Relaxed structures: I41md NbP(103) on Fd-3m C(100)

3 cells of NbP(103) on 12 of C(100), with [33-1] along [01-5]; the film is strained by +0.6% and −0.4% in the plane and +0.0% along its normal. The learned potential PET-MAD placed the film on the substrate, for up to three pairs of terminations. DFT then relaxed up to 6 Å on each side of the interface, with the rest of the substrate held and the rest of the film rigid, and the same atoms of each slab alone.

The strained slab of I41md NbP(103) alone (30 Nb and 30 P atoms), relaxed in r2SCAN+rVV10:
60
Lattice="5.0329 7.5494 0 -5.0329 7.5494 0 0 0 24" pbc="T T F"
P -1.209 3.289 6.54
P 2.147 3.289 6.54
P 0.469 10.838 6.54
P -1.209 6.692 7.083
P 2.147 6.692 7.083
P 0.469 14.241 7.083
Nb 0.469 1.646 7.275
Nb -1.209 9.195 7.275
Nb 2.147 9.195 7.275
Nb -2.886 4.878 7.682
Nb 0.469 4.878 7.682
Nb -1.209 12.427 7.682
P -2.886 8.785 9.066
P 0.469 8.785 9.066
P 3.824 8.785 9.066
P -1.209 4.478 9.577
P 2.147 4.478 9.577
Nb -4.564 6.978 9.614
Nb -1.209 6.978 9.614
Nb 2.147 6.978 9.614
P 0.469 12.027 9.577
Nb 0.469 2.676 10.243
Nb -1.209 10.225 10.243
Nb 2.147 10.225 10.243
P -2.886 6.592 11.498
P 0.469 6.592 11.498
P 3.824 6.592 11.498
P -1.209 2.284 12.113
Nb -1.208 4.814 12.117
Nb 2.147 4.814 12.117
P -2.887 9.833 12.113
P 0.469 9.833 12.113
Nb 0.47 12.364 12.117
Nb -4.564 8.034 12.746
Nb -1.209 8.034 12.746
Nb 2.146 8.034 12.746
P -2.886 4.447 13.998
P 0.469 4.447 13.998
P -1.209 11.996 13.998
Nb -1.207 2.631 14.642
P -2.888 7.621 14.581
P 0.468 7.621 14.581
P 3.823 7.621 14.581
Nb -2.885 10.181 14.642
Nb 0.47 10.181 14.642
Nb -1.208 5.829 15.346
Nb 2.147 5.829 15.346
Nb 0.469 13.378 15.346
P 0.471 2.169 16.571
P -1.207 9.719 16.571
P 2.148 9.719 16.571
Nb -2.885 8.002 16.942
Nb 0.471 8.002 16.942
Nb 3.826 8.002 16.942
Nb -1.207 3.766 17.352
Nb 2.149 3.766 17.352
P -2.882 5.632 17.435
P 0.473 5.632 17.435
Nb 0.471 11.315 17.352
P -1.205 13.181 17.435
